Relaxed structures from a DFT study of N on O's site next to N on O's site in Si2N2O (Cmc21)

They can include metastable forms, forms that only their symmetry keeps from distorting, and reference structures, such as a clean host or a free molecule. Many lattices were held, and may come from another functional. Learned potentials proposed many of the starting structures, and made any amorphous part.

A supercell with the defect (66 N, 30 O and 64 Si atoms), relaxed in r2SCAN:
160
Lattice="4.4423 8.2515 -9.7118 -4.4423 -8.2515 -9.7118 -13.327 -2.7505 0" pbc="T T T"
N -2.008 -0.68 -18.64
Si -11.752 -3.575 -17.001
Si -10.511 -0.829 -17.008
Si -7.33 -0.834 -17.016
Si -1.586 -0.827 -16.992
O -13.332 -3.894 -16.789
O -8.921 -1.14 -16.841
N -11.409 -2.067 -16.229
N -6.422 -2.078 -16.245
N -2.492 -2.078 -16.234
N -6.926 0.665 -16.247
N -1.94 0.683 -16.227
Si -10.481 -4.651 -14.572
Si -7.327 -4.678 -14.578
Si -11.775 -1.909 -14.56
Si -6.027 -1.935 -14.578
Si -2.876 -1.929 -14.569
Si -10.444 0.818 -14.574
Si -7.298 0.814 -14.576
Si -1.591 0.84 -14.556
O -8.901 -4.347 -14.332
O -4.453 -1.616 -14.34
O -8.871 1.14 -14.338
O -0.019 1.171 -14.299
N -10.911 -6.135 -13.822
N -11.402 -3.412 -13.807
N -6.394 -3.444 -13.82
N -2.493 -3.436 -13.814
N -10.827 -0.682 -13.813
N -6.942 -0.694 -13.816
N -1.972 -0.672 -13.812
N -6.377 2.053 -13.816
N -2.53 2.083 -13.817
Si -10.553 -6.256 -12.153
Si -7.414 -6.292 -12.167
Si -1.541 4.681 -12.154
Si -6.008 -3.586 -12.15
Si -2.866 -3.583 -12.144
Si -11.793 -3.543 -12.136
Si -10.452 -0.833 -12.139
Si -7.312 -0.844 -12.144
Si -1.607 -0.816 -12.14
Si -6.042 1.917 -12.137
Si -2.885 1.942 -12.139
Si 1.614 4.667 -12.139
O -8.988 -6.471 -11.974
O -13.361 -3.874 -11.899
O -4.437 -3.907 -11.902
O -8.883 -1.182 -11.9
O -4.46 1.645 -11.872
O 0.034 4.359 -11.909
N -15.263 -7.573 -11.395
N -11.36 -7.539 -11.37
N -10.904 -4.778 -11.36
N -6.925 -4.825 -11.393
N -6.377 -2.076 -11.392
N -2.514 -2.068 -11.387
N -11.401 -2.048 -11.381
N -10.804 0.671 -11.379
N -6.947 0.662 -11.387
N -1.97 0.692 -11.384
N -6.486 3.396 -11.378
N -2.469 3.443 -11.395
N 2.035 6.149 -11.374
N -4.447 -7.565 -10.347
Si -16.124 -10.236 -9.813
Si -6.097 -7.486 -9.809
Si -14.952 -7.437 -9.713
Si -11.773 -7.434 -9.709
Si -10.461 -4.681 -9.707
Si -7.267 -4.689 -9.717
Si -11.746 -1.921 -9.702
Si -6.016 -1.921 -9.718
Si -2.876 -1.916 -9.713
Si -10.447 0.819 -9.703
Si -7.31 0.821 -9.712
Si -1.574 0.829 -9.714
Si -6.019 3.56 -9.721
Si -2.861 3.574 -9.726
Si -1.563 6.321 -9.721
Si 1.585 6.304 -9.712
O -8.861 -4.46 -9.473
O -4.447 -1.587 -9.463
O 0.002 1.137 -9.462
O -8.878 1.153 -9.454
O -4.44 3.876 -9.528
O 0.01 6.615 -9.49
O -13.365 -7.203 -9.448
N -11.362 -8.937 -8.967
N -6.389 -3.423 -8.956
N -2.504 -3.419 -8.955
N -6.947 -0.688 -8.961
N -1.945 -0.68 -8.958
N -6.377 2.056 -8.96
N -2.492 2.07 -8.956
N -1.954 4.819 -8.964
N 1.948 4.801 -8.95
N -15.464 -8.911 -8.938
N -10.885 -6.173 -8.946
N -6.758 -6.16 -8.935
N -11.341 -3.418 -8.94
N -10.818 -0.688 -8.946
N -6.875 4.823 -8.933
Si -10.453 -6.334 -7.291
Si -7.273 -6.322 -7.291
Si -11.733 -3.581 -7.275
Si -6.012 -3.569 -7.283
Si -2.867 -3.57 -7.278
Si -10.45 -0.838 -7.272
Si -7.304 -0.824 -7.285
Si -1.559 -0.826 -7.288
Si -6.013 1.93 -7.288
Si -2.869 1.916 -7.284
Si -1.586 4.671 -7.291
Si 1.567 4.667 -7.281
O -8.861 -6.646 -7.134
O -13.312 -3.894 -7.052
O -4.44 -3.9 -7.037
O -8.874 -1.156 -7.026
O -4.442 1.598 -7.036
O -0.011 4.361 -7.04
N -15.277 -7.57 -6.53
N -10.823 -4.831 -6.513
N -6.952 -4.803 -6.527
N -11.363 -2.083 -6.506
N -6.356 -2.052 -6.534
N -2.467 -2.071 -6.52
N -10.841 0.671 -6.528
N -6.945 0.693 -6.544
N -1.948 0.673 -6.522
N -6.39 3.439 -6.533
N -2.505 3.428 -6.535
Si -7.333 -4.647 -4.853
Si -5.956 -1.908 -4.867
Si -10.467 0.815 -4.861
Si -7.312 0.836 -4.875
Si -1.559 0.836 -4.851
Si -10.483 -4.671 -4.833
Si -11.77 -1.922 -4.842
Si -2.804 -1.925 -4.838
O -8.909 -4.308 -4.589
O -4.38 -1.6 -4.601
O -8.891 1.109 -4.624
O -0.001 1.235 -4.648
N -11.483 -3.461 -4.077
N -6.368 -3.417 -4.114
N -2.46 -3.439 -4.098
N -10.819 -0.696 -4.099
N -1.836 -0.701 -4.078
N -6.837 -0.64 -4.12
N -2.524 2.057 -4.112
Si -10.341 -0.8 -2.452
Si -7.202 -0.785 -2.454
Si -11.714 -3.483 -2.362
Si -1.618 -0.73 -2.362
O -8.768 -1.037 -2.282
N -13.33 -3.163 -1.755
N -6.341 -2.057 -1.689
N -10.963 -2.136 -1.638
N -2.372 0.615 -1.639
